Relaxed surfaces of DyGaO3 (Ia-3)

Miller indices refer to the conventional cell with roughly a = 12.5 Å. A slab's termination, or an adsorbate's site, needn't be the most stable one. Unless it was free, the lattice is the bulk crystal's, which may come from another functional.

A (201) slab (64 Dy, 64 Ga and 192 O atoms), relaxed in r2SCAN with the first 126 atoms held:
320
Lattice="12.4996 0 0 0 27.95 0 0 0 26.3959" pbc="T T F"
O 1.26 10.235 11.126
O 11.24 24.21 11.126
Ga 3.125 4.161 11.2
Dy 9.375 4.153 11.196
Dy 3.125 18.128 11.196
Ga 9.375 18.136 11.2
O 11.693 3.622 11.326
O 5.896 13.791 11.29
O 0.807 17.597 11.326
O 6.603 27.766 11.29
O 10.476 6.267 11.351
O 2.024 20.242 11.351
O 8.697 1.926 11.491
O 3.802 15.901 11.491
O 3.802 2.538 11.797
O 8.697 16.512 11.797
O 2.783 0.032 11.872
Ga 0 2.081 11.946
Dy 0 5.59 11.914
Dy 6.25 5.59 11.914
Ga 0 9.099 11.883
Dy 6.25 9.103 11.875
Dy 1.607 12.577 11.914
Ga 4.653 12.577 11.914
Dy 7.856 12.577 11.914
Ga 10.902 12.577 11.914
O 9.717 14.007 11.872
Ga 0 16.056 11.946
Dy 0 19.565 11.914
Dy 6.25 19.565 11.914
Ga 0 23.074 11.883
Dy 6.25 23.078 11.875
Ga 1.597 26.552 11.914
Dy 4.643 26.552 11.914
Ga 7.847 26.552 11.914
Dy 10.893 26.552 11.914
Dy 6.25 2.076 11.954
O 8.697 8.642 12.032
O 9.717 11.148 11.957
Dy 6.25 16.051 11.954
O 3.802 22.617 12.032
O 2.783 25.123 11.957
O 3.802 9.254 12.338
O 8.697 23.229 12.338
O 2.024 4.913 12.478
O 0.807 7.558 12.503
O 5.896 11.364 12.539
O 10.476 18.888 12.478
O 11.693 21.533 12.503
O 6.603 25.339 12.539
Dy 3.125 7.027 12.633
Ga 9.375 7.019 12.629
Ga 3.125 20.994 12.629
Dy 9.375 21.002 12.633
O 11.24 0.945 12.703
O 1.26 14.92 12.703
O 8.274 5.546 12.794
O 4.226 19.521 12.794
O 5.443 7.242 13.136
O 3.467 13.401 13.084
O 7.056 21.217 13.136
O 9.033 27.376 13.084
O 4.99 0.639 13.315
Ga 3.125 1.397 13.312
Ga 9.375 1.397 13.312
O 1.26 2.156 13.309
O 12.146 12.807 13.26
O 7.51 14.614 13.315
Ga 3.125 15.372 13.312
Ga 9.375 15.372 13.312
O 11.24 16.131 13.309
O 0.354 26.782 13.26
O 5.896 3.963 13.364
O 6.603 17.938 13.364
O 9.717 3.369 13.54
O 11.693 9.528 13.488
O 2.783 17.344 13.54
O 0.807 23.503 13.488
O 2.024 11.224 13.83
O 10.476 25.199 13.83
O 7.51 1.85 13.921
O 4.99 15.825 13.921
Dy 9.375 9.743 13.991
Ga 3.125 9.751 13.995
Dy 3.125 23.718 13.991
Ga 9.375 23.726 13.995
O 12.146 5.406 14.085
O 7.056 9.212 14.121
O 8.274 11.857 14.146
O 0.354 19.381 14.085
O 5.443 23.187 14.121
O 4.226 25.832 14.146
O 10.052 7.516 14.286
O 2.448 21.491 14.286
O 2.448 8.127 14.592
O 10.052 22.102 14.592
Dy 0 0.719 14.67
Ga 6.25 0.714 14.678
Dy 1.607 4.192 14.709
Ga 4.653 4.192 14.709
Dy 7.856 4.192 14.709
Ga 10.902 4.192 14.709
O 3.467 5.622 14.667
Dy 0 7.666 14.749
Ga 6.25 7.671 14.741
Dy 0 11.18 14.709
Dy 6.25 11.18 14.709
Dy 0 14.693 14.67
Ga 6.25 14.689 14.678
Ga 1.597 18.167 14.709
Dy 4.643 18.167 14.709
Ga 7.847 18.167 14.709
Dy 10.893 18.167 14.709
O 9.033 19.597 14.667
Dy 0 21.641 14.749
Ga 6.25 21.646 14.741
Dy 0 25.155 14.709
Dy 6.25 25.155 14.709
O 2.448 0.257 14.827
O 3.467 2.763 14.752
O 10.052 14.232 14.827
O 9.033 16.738 14.752
O 10.052 0.869 15.133
O 2.448 14.844 15.133
O 4.226 10.503 15.273
O 8.274 24.478 15.273
O 7.646 3.486 7.65
O 4.854 17.461 7.65
O 12.164 1.928 7.777
O 0.335 15.903 7.777
O 10.818 5.089 7.936
O 1.682 19.064 7.936
O 2.883 6.414 8.023
O 0.976 12.247 7.998
O 9.616 20.389 8.023
O 11.524 26.222 7.998
Ga 9.15 4.344 8.112
O 6.462 8.43 8.147
Ga 3.35 18.319 8.112
O 6.038 22.405 8.147
O 2.156 0.022 8.335
O 10.344 13.997 8.335
Ga 3.486 4.791 8.443
O 5.247 4.949 8.427
O 0.2 8.251 8.393
O 5.598 11.773 8.407
Ga 9.013 18.766 8.443
O 7.252 18.924 8.427
O 12.3 22.226 8.393
O 6.902 25.748 8.407
Dy 3.063 12.265 8.598
Dy 9.436 26.24 8.598
O 8.305 0.352 8.704
O 4.195 14.327 8.704
Dy 12.446 0.104 8.777
O 2.496 10.188 8.822
Dy 0.053 14.079 8.777
O 10.003 24.163 8.822
Ga 6.369 3.513 8.935
Ga 9.676 12.452 8.885
Ga 6.13 17.488 8.935
Ga 2.823 26.427 8.885
Dy 12.167 3.557 8.959
Ga 6.268 10.173 8.968
Dy 0.21 10.448 9.048
O 10.254 10.826 8.952
Dy 6.206 13.819 9.035
Dy 0.332 17.532 8.959
Ga 6.232 24.148 8.968
Dy 12.289 24.423 9.048
O 2.245 24.801 8.952
Dy 6.293 27.794 9.035
Dy 10.943 7.035 9.141
Ga 1.519 7.209 9.064
Ga 7.736 7.387 9.114
O 9.219 8.378 9.126
Dy 1.557 21.01 9.141
Ga 10.981 21.184 9.064
Ga 4.764 21.362 9.114
O 3.28 22.353 9.126
Dy 4.704 7.37 9.18
Dy 7.795 21.345 9.18
O 9.908 3.03 9.345
O 8.587 5.728 9.29
O 2.591 17.005 9.345
O 3.913 19.703 9.29
O 5.396 1.928 9.385
O 2.578 3.611 9.444
O 7.103 15.903 9.385
O 9.922 17.586 9.444
Ga 9.358 1.31 9.837
O 0.449 5.834 9.756
O 8.252 13.196 9.774
Ga 3.141 15.285 9.837
O 12.05 19.809 9.756
O 4.247 27.171 9.774
Dy 3.031 1.329 9.931
Dy 9.469 15.303 9.931
O 4.928 9.41 10.065
O 1.935 13.923 10.073
O 7.572 23.385 10.065
O 10.564 27.898 10.073
O 0.845 1.645 10.381
O 2.755 7.81 10.356
Ga 9.455 9.747 10.433
O 7.544 10.401 10.368
O 11.655 15.62 10.381
O 9.744 21.785 10.356
Ga 3.044 23.722 10.433
O 4.956 24.376 10.368
O 6.52 7.267 10.539
Ga 3.077 9.77 10.548
O 12.096 12.448 10.541
O 5.979 21.242 10.539
Ga 9.422 23.745 10.548
O 0.404 26.423 10.541
O 11.268 9.003 10.581
O 1.231 22.978 10.581
O 6.951 3.839 10.715
O 5.549 17.814 10.715
O 3.452 11.769 10.817
O 9.048 25.744 10.817
O 4.197 5.631 11.012
O 8.302 19.606 11.012
Dy 3.086 12.591 15.344
Dy 9.414 26.566 15.344
O 5.435 13.147 15.357
O 7.065 27.122 15.357
O 12.159 2.987 15.51
O 7.425 6.461 15.461
Ga 9.318 12.637 15.45
O 0.34 16.962 15.51
O 5.074 20.436 15.461
Ga 3.181 26.612 15.45
O 10.524 11.268 15.734
O 1.976 25.243 15.734
O 9.819 5.12 15.847
O 2.68 19.095 15.847
O 0.808 12.899 15.898
O 11.692 26.874 15.898
Ga 9.274 7.08 16.048
Ga 3.225 21.055 16.048
O 4.945 7.78 16.057
O 0.357 9.531 16.127
O 7.554 21.755 16.057
O 12.143 23.506 16.127
O 5.777 4.281 16.183
O 1.231 6.227 16.209
Ga 3.097 7.077 16.182
O 8.913 9.023 16.225
O 6.723 18.256 16.183
O 11.268 20.202 16.209
Ga 9.402 21.052 16.182
O 3.587 22.998 16.225
O 5.468 1.231 16.261
O 7.032 15.206 16.261
O 8.309 3.091 16.525
O 4.191 17.066 16.525
Dy 3.269 1.421 16.648
Dy 9.23 15.396 16.648
Ga 9.225 1.501 16.792
O 11.23 7.515 16.81
Ga 3.275 15.476 16.792
O 1.27 21.49 16.81
O 1.999 3.473 16.971
O 6.492 11.028 17.032
O 8.59 13.262 17.023
O 10.501 17.448 16.971
O 6.008 25.003 17.032
O 3.91 27.237 17.023
Ga 12.294 6.151 17.319
Dy 4.611 9.6 17.305
Ga 1.596 10.147 17.343
O 2.917 11.404 17.317
Dy 6.397 13.254 17.343
Ga 0.205 20.126 17.319
Dy 7.889 23.575 17.305
Ga 10.904 24.122 17.343
O 9.583 25.379 17.317
Dy 6.102 27.229 17.343
O 0.821 0.608 17.394
Dy 10.745 9.77 17.424
O 11.678 14.583 17.394
Dy 1.755 23.745 17.424
O 2.653 8.603 17.514
Ga 12.389 12.914 17.476
O 9.847 22.578 17.514
Ga 0.111 26.889 17.476
Dy 12.439 2.733 17.647
Dy 6.453 6.335 17.571
Dy 0.061 16.708 17.647
Dy 6.047 20.31 17.571
O 7.784 0.686 17.698
Dy 6.435 2.762 17.688
Ga 3.487 4.273 17.712
O 3.869 5.981 17.67
Ga 7.76 9.638 17.714
O 4.716 14.661 17.698
Dy 6.065 16.737 17.688
Ga 9.012 18.248 17.712
O 8.631 19.956 17.67
Ga 4.739 23.613 17.714
O 8.686 6.564 17.751
O 3.814 20.539 17.751
O 10.406 2.264 17.971
Dy 9.333 4.517 17.99
O 2.093 16.239 17.971
Dy 3.166 18.492 17.99
O 6.39 8.525 18.193
O 0.003 11.257 18.156
O 6.11 22.5 18.193
O 12.497 25.232 18.156
O 4.255 2.748 18.277
O 11.74 4.781 18.278
O 8.244 16.723 18.277
O 0.76 18.756 18.278
O 7.221 4.502 18.661
O 9.142 10.228 18.68
O 5.278 18.477 18.661
O 3.357 24.203 18.68

A (110) slab (32 Dy, 32 Ga and 96 O atoms), relaxed in r2SCAN with the first 93 atoms held:
160
Lattice="10.825 0 0 -3.6083 10.2059 0 0 0 33.8585" pbc="T T F"
O 4.529 7.86 11.973
O -0.499 8.995 12.089
O 2.292 1.377 12.21
Dy 4.485 0.656 12.634
O 5.378 2.864 12.589
Ga 8.099 5.755 12.641
Ga 4.49 4.479 12.69
O 7.078 7.306 12.694
Dy -2.732 9.586 12.697
O 0.139 3.31 12.931
O 1.838 6.788 12.91
O 2.687 4.211 13.05
O -0.907 5.817 12.95
O 6.718 0.425 13.45
O 5.901 9.593 13.533
Ga 1.804 2.551 13.77
Dy 7.217 2.551 13.77
Dy 0 7.654 13.77
Ga 5.412 7.654 13.77
O 4.924 5.715 14.008
O 7.715 4.678 14.091
O 0.921 0.892 14.491
O 3.469 1.793 14.61
O -1.838 8.521 14.631
O 0.907 9.492 14.591
Dy 2.732 5.723 14.844
O 3.747 8.002 14.847
Ga 9.943 0.624 14.851
Dy -0.877 4.447 14.907
Ga 2.726 9.554 14.9
O 9.055 2.239 14.951
O 1.316 3.726 15.331
O 0.499 6.314 15.452
O 6.296 7.449 15.568
O 6.31 2.76 15.772
Dy 2.732 0.036 15.98
Ga 4.49 2.523 15.98
Dy 6.34 5.139 15.98
Ga 8.099 7.626 15.98
O 4.107 4.317 16.188
O 8.533 5.867 16.392
O 9.395 0.023 16.509
O 3.074 10.137 16.629
O 2.701 6.732 17.009
Dy 8.093 1.932 17.116
Ga 0.882 3.204 17.06
O -0.921 3.649 17.113
Ga 0.882 7.031 17.109
Dy 4.485 8.31 17.054
O 4.142 1.317 17.35
O -2.178 8.762 17.329
O 1.43 1.468 17.369
O 0.534 8.82 17.469
O 5.447 6.282 17.869
O 7.355 3.996 17.953
Dy 0 0 18.19
Ga 5.412 0 18.19
Ga -1.804 5.103 18.19
Dy 3.608 5.103 18.19
O -0.139 6.21 18.427
O 1.77 3.924 18.51
O 6.683 1.386 18.911
O 5.787 8.738 19.01
O 3.074 8.889 19.03
O 9.395 1.444 19.051
Dy 2.732 1.896 19.326
Ga 6.335 3.175 19.27
O 8.138 6.557 19.267
Ga 6.335 7.002 19.319
Dy -0.877 8.274 19.263
O 4.515 3.474 19.371
O 4.142 0.069 19.75
O -2.178 10.183 19.871
O -1.316 4.339 19.987
O 3.11 5.889 20.191
Ga -0.882 2.58 20.399
Dy 0.877 5.067 20.399
Ga 2.726 7.683 20.399
Dy 4.485 10.17 20.399
O 0.907 7.446 20.608
O 0.921 2.757 20.811
O 6.718 3.892 20.928
O 5.901 6.48 21.048
O -1.838 7.966 21.428
Ga 4.49 0.652 21.48
O 3.469 2.204 21.532
Dy 4.485 4.483 21.535
Dy 8.093 5.759 21.473
Ga -2.726 9.582 21.529
O 9.055 1.685 21.748
O 6.31 0.714 21.789
O 3.747 8.413 21.769
O 6.296 9.314 21.888
O 1.957 5.049 7.693
O 9.861 1.571 7.992
O -0.691 5.189 8.059
O 2.507 8.763 8.167
Dy 0.7 3.404 8.356
Dy 0.85 6.797 8.423
Ga 8.222 1.942 8.537
O 5.034 6.76 8.585
Ga 4.138 8.295 8.615
O 4.882 3.314 8.678
O 7.832 3.635 8.902
O 1.656 1.39 9.021
Dy 3.718 4.973 8.969
O 0.131 8.927 9.11
Dy 0.076 0.006 9.215
O 6.974 0.992 9.46
Ga 1.685 9.98 9.478
Ga -1.735 4.935 9.558
O 5.33 9.167 9.67
O 2.306 6.523 10.142
O 2.213 3.713 10.188
Dy 6.113 3.115 10.285
O -0.476 3.686 10.292
O -0.441 6.449 10.288
O 4.448 1.232 10.441
Ga 2.711 1.942 10.412
O -2.734 8.487 10.356
Ga -0.9 8.229 10.457
Dy 6.165 6.997 10.58
O 7.754 5.357 10.846
O 4.961 5.098 11.003
O 10.399 0.696 11.228
O 2.339 9.365 11.177
Ga -0.819 2.465 11.625
Dy 0.991 5.033 11.582
Ga 2.746 7.597 11.55
Dy 4.49 10.178 11.589
O 8.196 2.238 11.801
O -0.469 5.475 22.294
O 2.28 4.535 22.456
Ga 5.442 7.723 22.593
Ga 1.761 2.498 22.666
Dy 7.264 2.47 22.706
O 1.29 0.595 22.827
Dy -0.033 7.629 22.767
O 0.409 9.745 22.845
O 4.561 5.965 23.343
O 7.126 6.971 23.347
Ga -0.848 4.145 23.439
O 8.184 4.383 23.525
Ga 2.763 5.971 23.465
O 5.447 3.432 23.693
Dy 9.807 0.397 23.83
O 0.112 2.745 23.771
Dy 2.899 9.556 23.82
O 1.879 7.385 23.95
O 4.924 8.754 24.09
O 7.768 1.12 24.247
O 2.735 2.281 24.334
Ga 4.511 2.143 24.489
Dy 6.43 5.38 24.596
O -1.169 7.986 24.551
Dy -1.06 10.201 24.606
Ga 7.865 7.854 25.033
O 4.851 0.552 25.166
O -3.167 9.674 25.213
O 7.246 6.535 26.085

A (100) slab (32 Dy, 32 Ga and 96 O atoms), relaxed in r2SCAN with the first 64 atoms held:
160
Lattice="12.4996 0 0 0 12.4996 0 0 0 27.8301" pbc="T T F"
O 11.693 2.024 11.959
O 0.807 4.226 11.959
O 7.056 8.274 11.959
O 5.443 10.476 11.959
Dy 0 0 12.313
Dy 6.25 0 12.313
Ga 3.125 1.597 12.313
Dy 9.375 1.607 12.313
Dy 3.125 4.643 12.313
Ga 9.375 4.653 12.313
Dy 0 6.25 12.313
Dy 6.25 6.25 12.313
Ga 3.125 7.847 12.313
Dy 9.375 7.856 12.313
Dy 3.125 10.893 12.313
Ga 9.375 10.902 12.313
O 7.056 2.024 12.667
O 5.443 4.226 12.667
O 11.693 8.274 12.667
O 0.807 10.476 12.667
O 4.226 0.354 13.12
O 8.274 5.896 13.12
O 2.024 6.603 13.12
O 10.476 12.146 13.12
O 2.448 2.783 13.573
O 10.052 3.467 13.573
O 3.802 9.033 13.573
O 8.697 9.717 13.573
Dy 0 3.125 13.92
Ga 6.25 3.125 13.91
Ga 0 9.375 13.91
Dy 6.25 9.375 13.92
O 0.354 0.807 14.337
O 12.146 5.443 14.337
O 5.896 7.056 14.337
O 6.603 11.693 14.337
O 9.033 1.26 14.761
O 3.467 4.99 14.761
O 9.717 7.51 14.761
O 2.783 11.24 14.761
O 4.99 2.448 15.096
O 7.51 3.802 15.096
O 1.26 8.697 15.096
O 11.24 10.052 15.096
Ga 1.597 0 15.438
Dy 4.643 0 15.438
Ga 7.847 0 15.438
Dy 10.893 0 15.438
Ga 3.125 3.125 15.438
Ga 9.375 3.125 15.438
Dy 1.607 6.25 15.438
Ga 4.653 6.25 15.438
Dy 7.856 6.25 15.438
Ga 10.902 6.25 15.438
Ga 3.125 9.375 15.438
Ga 9.375 9.375 15.438
O 11.24 2.448 15.78
O 1.26 3.802 15.78
O 7.51 8.697 15.78
O 4.99 10.052 15.78
O 2.783 1.26 16.115
O 9.717 4.99 16.115
O 3.467 7.51 16.115
O 9.033 11.24 16.115
Dy -0.001 3.124 7.875
Dy 6.25 9.374 7.875
O 12.19 0.918 7.976
O 0.31 5.332 7.977
O 6.56 7.168 7.976
O 5.94 11.582 7.977
O 3.37 1.23 8.595
O 9.13 5.019 8.594
O 2.88 7.48 8.595
O 9.619 11.269 8.594
O 7.68 2.342 8.88
O 4.819 3.908 8.88
O 11.07 8.592 8.88
O 1.431 10.158 8.88
Ga 10.95 0.018 9.032
Ga 1.55 6.232 9.033
Ga 7.799 6.267 9.032
Ga 4.7 12.482 9.033
Dy 7.852 0.117 9.216
Dy 4.648 6.133 9.216
Dy 10.897 6.366 9.216
Dy 1.602 12.383 9.216
Ga 3.246 3.036 9.362
Ga 9.253 3.213 9.362
Ga 3.004 9.286 9.362
Ga 9.496 9.463 9.362
O 1.302 2.612 9.474
O 11.197 3.638 9.475
O 4.948 8.861 9.474
O 7.552 9.888 9.475
O 9.809 1.261 9.846
O 2.691 4.989 9.848
O 8.941 7.511 9.846
O 3.559 11.238 9.848
O 5.894 0.769 10.237
O 6.606 5.481 10.236
O 0.356 7.019 10.237
O 12.144 11.731 10.236
Dy 6.25 3.125 10.431
Dy 0 9.375 10.431
Ga 0 3.125 10.75
Ga 6.25 9.375 10.75
O 3.837 2.772 11.124
O 8.662 3.478 11.124
O 2.412 9.022 11.124
O 10.087 9.728 11.124
O 2.009 0.379 11.465
O 10.491 5.871 11.464
O 4.241 6.629 11.465
O 8.258 12.121 11.464
O 6.583 0.805 16.636
O 5.912 5.527 16.627
O 12.167 7.055 16.636
O 0.338 11.777 16.627
Dy 6.324 3.17 16.893
Dy 12.425 9.42 16.893
Ga 0.023 3.098 16.998
Ga 6.227 9.348 16.998
O 8.592 2.771 17.251
O 3.903 3.443 17.262
O 10.157 9.02 17.251
O 2.346 9.693 17.262
O 2.003 5.856 17.688
O 4.247 12.105 17.688
O 10.486 0.282 17.758
O 8.264 6.531 17.758
O 11.769 4.364 18.014
O 6.98 10.614 18.014
O 0.85 1.96 18.139
O 5.399 8.21 18.139
Dy 2.996 1.543 18.417
Dy 9.662 4.532 18.44
Ga 3.206 4.725 18.436
Dy 3.254 7.793 18.417
Dy 9.088 10.782 18.44
Ga 3.044 10.974 18.436
Ga 9.323 1.544 18.578
Ga 9.426 7.794 18.578
Dy 12.451 0.079 18.664
Dy 12.492 6.24 18.668
Dy 6.299 6.329 18.664
Dy 6.257 12.489 18.668
O 6.421 4.079 19.088
O 12.328 10.329 19.088
O 8.277 0.218 19.292
O 4.228 6.006 19.259
O 10.473 6.468 19.292
O 2.021 12.256 19.259
O 5.034 1.53 19.598
O 1.216 7.779 19.598
O 9.959 2.809 19.651
O 8.791 9.058 19.651
O 3.206 3.483 19.838
O 3.044 9.733 19.838
Ga 5.022 3.283 19.861
Ga 1.228 9.533 19.861

A (201) slab (64 Dy, 64 Ga and 192 O atoms), relaxed in r2SCAN with the first 124 atoms held:
320
Lattice="12.4996 0 0 0 27.95 0 0 0 26.526" pbc="T T F"
O 12.146 10.996 11.241
O 0.354 24.971 11.241
O 5.443 0.827 11.277
O 4.226 3.472 11.302
O 7.056 14.802 11.277
O 8.274 17.447 11.302
O 10.052 13.106 11.442
O 2.448 27.081 11.442
O 2.448 13.717 11.748
O 10.052 27.692 11.748
Dy 0 6.309 11.826
Ga 6.25 6.304 11.834
O 3.467 11.212 11.823
Dy 0 20.283 11.826
Ga 6.25 20.279 11.834
O 9.033 25.187 11.823
Dy 0 2.795 11.866
Dy 6.25 2.795 11.866
O 3.467 8.353 11.908
Dy 1.607 9.782 11.866
Ga 4.653 9.782 11.866
Dy 7.856 9.782 11.866
Ga 10.902 9.782 11.866
Dy 0 13.256 11.905
Ga 6.25 13.261 11.897
Dy 0 16.77 11.866
Dy 6.25 16.77 11.866
O 9.033 22.328 11.908
Ga 1.597 23.757 11.866
Dy 4.643 23.757 11.866
Ga 7.847 23.757 11.866
Dy 10.893 23.757 11.866
Dy 0 27.231 11.905
Ga 6.25 27.236 11.897
O 2.448 5.847 11.983
O 10.052 19.822 11.983
O 10.052 6.459 12.289
O 2.448 20.434 12.289
O 8.274 2.118 12.429
O 4.226 16.093 12.429
O 7.056 4.763 12.454
O 12.146 8.569 12.49
O 5.443 18.738 12.454
O 0.354 22.544 12.49
Ga 3.125 4.224 12.58
Dy 9.375 4.232 12.584
Dy 3.125 18.207 12.584
Ga 9.375 18.199 12.58
O 2.024 2.751 12.745
O 7.51 12.125 12.654
O 10.476 16.726 12.745
O 4.99 26.1 12.654
O 9.717 10.606 13.035
O 2.783 24.581 13.035
O 11.693 4.447 13.087
O 0.807 18.422 13.087
O 5.896 10.012 13.211
O 6.603 23.987 13.211
O 12.146 1.168 13.315
O 1.26 11.819 13.266
Ga 3.125 12.577 13.263
Ga 9.375 12.577 13.263
O 4.99 13.336 13.26
O 0.354 15.143 13.315
O 11.24 25.794 13.266
Ga 3.125 26.552 13.263
Ga 9.375 26.552 13.263
O 7.51 27.311 13.26
O 5.443 6.733 13.439
O 7.056 20.708 13.439
O 3.467 0.574 13.491
O 9.033 14.549 13.491
O 8.274 8.429 13.781
O 4.226 22.404 13.781
Dy 3.125 6.948 13.942
Ga 9.375 6.956 13.946
O 11.24 13.03 13.872
Ga 3.125 20.931 13.946
Dy 9.375 20.923 13.942
O 1.26 27.005 13.872
O 5.896 2.611 14.036
O 6.603 16.586 14.036
O 0.807 6.417 14.072
O 2.024 9.062 14.097
O 11.693 20.392 14.072
O 10.476 23.037 14.097
O 3.802 4.721 14.237
O 8.697 18.696 14.237
O 8.697 5.333 14.543
O 3.802 19.307 14.543
O 9.717 2.827 14.618
Ga 0 11.894 14.629
Dy 6.25 11.898 14.621
O 2.783 16.802 14.618
Ga 0 25.869 14.629
Dy 6.25 25.873 14.621
Dy 1.607 1.397 14.661
Ga 4.653 1.397 14.661
Dy 7.856 1.397 14.661
Ga 10.902 1.397 14.661
Ga 0 4.876 14.692
Dy 6.25 4.871 14.7
Dy 0 8.385 14.661
Dy 6.25 8.385 14.661
O 2.783 13.943 14.703
Ga 1.597 15.372 14.661
Dy 4.643 15.372 14.661
Ga 7.847 15.372 14.661
Dy 10.893 15.372 14.661
Dy 6.25 18.846 14.7
Ga 0 18.851 14.692
Dy 0 22.36 14.661
Dy 6.25 22.36 14.661
O 9.717 27.918 14.703
O 3.802 11.437 14.778
O 8.697 25.412 14.778
O 8.697 12.049 15.084
O 3.802 26.024 15.084
O 10.476 7.708 15.224
O 11.693 10.353 15.249
O 2.024 21.683 15.224
O 0.807 24.328 15.249
O 5.896 0.184 15.285
O 6.603 14.159 15.285
O 1.521 0.608 7.666
O 4.726 2.176 7.918
O 7.245 9.392 7.93
O 3.39 17.757 7.865
O 5.267 23.391 7.934
O 9.176 3.579 8.029
Ga 3.006 1.502 8.108
O 0.215 5.718 8.066
O 12.299 19.514 8.07
O 11.595 2.119 8.33
O 4.186 11.235 8.284
O 0.524 16.422 8.309
O 8.352 25.237 8.261
O 6.459 5.378 8.352
O 11.808 9.035 8.385
O 6.132 19.386 8.367
O 0.71 22.881 8.371
Ga 9.859 2.019 8.618
Dy 9.375 9.443 8.597
Dy 3.111 23.298 8.569
O 2.074 25.493 8.64
O 10.412 11.591 8.65
O 8.731 7.358 8.818
Ga 3.395 9.713 8.795
O 3.822 21.31 8.819
Ga 9.1 23.661 8.751
Ga 0.18 0.685 8.887
Ga 0.015 7.439 8.939
O 4.025 8.1 8.914
Dy 6.331 11.037 8.917
Ga 4.725 18.316 8.87
Ga 0.047 21.2 8.908
O 8.478 22.064 8.883
Dy 6.197 24.997 8.904
O 2.459 3.054 9.027
Ga 7.801 4.374 9.019
Ga 1.489 4.651 9.002
Dy 6.48 7.559 9.001
Dy 12.429 11.099 9.015
Dy 1.657 18.229 8.993
Ga 11.032 18.439 9.033
Dy 6.042 21.506 9.006
Dy 0.085 24.902 9.015
Dy 4.627 4.236 9.129
Dy 10.974 4.648 9.095
O 2.974 5.651 9.064
O 8.331 13.942 9.139
Ga 0.353 14.921 9.126
O 9.652 19.66 9.065
Dy 6.068 0.915 9.154
O 9.846 16.95 9.185
O 3.835 0.163 9.287
O 0.928 13.169 9.313
Dy 6.214 14.746 9.252
Dy 7.939 18.393 9.276
O 8.782 0.816 9.426
O 11.672 27.087 9.368
O 3.975 14.668 9.605
O 6.055 16.887 9.554
O 6.713 2.956 9.706
O 1.983 10.434 9.676
O 10.473 24.45 9.664
Ga 9.299 12.525 9.812
Ga 3.092 26.442 9.801
Dy 3.255 12.607 9.908
Dy 9.336 26.467 9.888
O 11.175 6.637 10.011
O 8.238 11 10.008
O 1.376 20.459 9.989
O 4.344 25.139 10.014
O 6.979 26.894 10.171
O 8.997 5.007 10.325
O 1.295 7.64 10.319
O 5.587 12.71 10.252
O 11.258 21.669 10.302
O 0.282 4.458 10.434
Ga 3.208 6.986 10.396
O 3.647 18.891 10.375
Ga 9.405 20.954 10.414
O 5.037 6.21 10.497
O 5.843 9.645 10.469
O 12.115 18.425 10.539
O 7.518 20.225 10.525
Ga 3.196 20.804 10.518
O 6.688 23.679 10.457
Ga 9.309 6.977 10.56
O 11.773 14.988 10.626
O 0.791 1.084 10.654
O 2.794 22.964 10.732
O 10.445 2.761 10.84
O 9.716 8.942 10.779
Dy 9.464 15.46 10.84
O 2 16.725 10.932
Ga 3.173 15.356 11.112
O 5.062 21.498 11.131
Ga 9.363 1.324 11.237
O 7.461 7.509 11.153
Dy 3.077 1.273 11.297
Dy 9.327 9.907 15.229
Ga 3.114 9.856 15.289
O 1.211 3.67 15.373
O 11.312 17.631 15.395
Ga 9.422 23.774 15.414
O 8.25 22.405 15.594
O 3.466 2.238 15.747
O 4.195 8.419 15.686
Dy 3.214 23.67 15.686
O 9.043 16.166 15.794
O 7.041 10.096 15.872
O 5.523 24.142 15.9
Ga 3.059 4.203 15.966
O 11.287 4.97 16.029
Ga 9.446 18.326 16.008
O 1.268 18.904 16.001
O 5.866 20.705 15.987
O 12.093 1.535 16.057
Ga 9.457 4.194 16.13
O 6.532 6.722 16.092
O 0.438 15.451 16.069
Ga 3.156 18.176 16.112
O 7.545 3.54 16.207
O 2.748 6.173 16.201
O 5.008 17.461 16.224
O 9.897 20.238 16.151
O 11.837 26.42 16.275
O 0.729 12.236 16.356
O 1.988 0.18 16.518
O 4.925 4.543 16.515
O 10.593 13.991 16.512
O 7.626 18.671 16.537
Dy 3.087 12.663 16.638
Dy 9.505 26.523 16.618
Ga 9.341 12.688 16.725
Ga 3.049 26.605 16.714
O 0.463 8.224 16.82
O 8.233 0.746 16.85
O 4.223 14.68 16.862
O 10.225 24.462 16.921
O 12.305 22.243 16.972
O 2.533 10.364 17.1
O 10.085 11.017 17.239
O 5.422 12.043 17.158
O 7.177 25.96 17.213
Dy 1.689 20.737 17.25
O 3.597 22.18 17.341
Dy 12.464 24.384 17.274
Dy 4.724 6.532 17.431
Dy 10.877 6.944 17.398
Dy 12.318 10.265 17.372
Ga 6.602 24.208 17.4
O 2.081 25.188 17.387
Dy 6.18 0.081 17.511
Dy 0.23 3.621 17.525
O 9.223 5.529 17.462
Ga 7.739 6.529 17.524
Ga 1.551 6.806 17.507
O 8.709 8.126 17.499
Dy 6.335 14.228 17.511
Dy 12.292 17.624 17.52
O 3.402 19.47 17.461
Ga 4.782 20.691 17.493
Dy 7.907 20.901 17.533
Dy 0.081 0.143 17.61
O 10.275 3.08 17.612
Ga 6.265 3.741 17.587
Ga 6.43 10.495 17.639
Dy 12.447 14.133 17.622
O 2.229 17.066 17.643
Ga 6.296 17.93 17.618
Ga 9.645 1.467 17.731
O 2.482 3.822 17.708
O 10.072 17.82 17.707
Ga 10.975 20.814 17.656
Ga 2.85 15.469 17.775
Dy 3.125 1.737 17.929
Ga 3.609 9.161 17.908
O 8.324 13.637 17.886
O 4.162 27.539 17.876
Dy 9.361 15.832 17.957
O 5.559 2.145 18.141
O 0.209 5.802 18.174
O 5.345 9.061 18.196
O 6.96 16.249 18.155
O 12.382 19.744 18.159
O 6.774 22.708 18.217
O 10.436 27.895 18.243
O 2.102 13.893 18.265
Ga 9.256 9.678 18.418
O 6.464 5.462 18.46
O 2.927 7.601 18.497
O 6.049 19.616 18.456
O 0.995 1.788 18.596
O 10.975 9.004 18.608
O 11.517 15.739 18.592
O 9.639 21.373 18.661
O 7.771 10.572 18.861
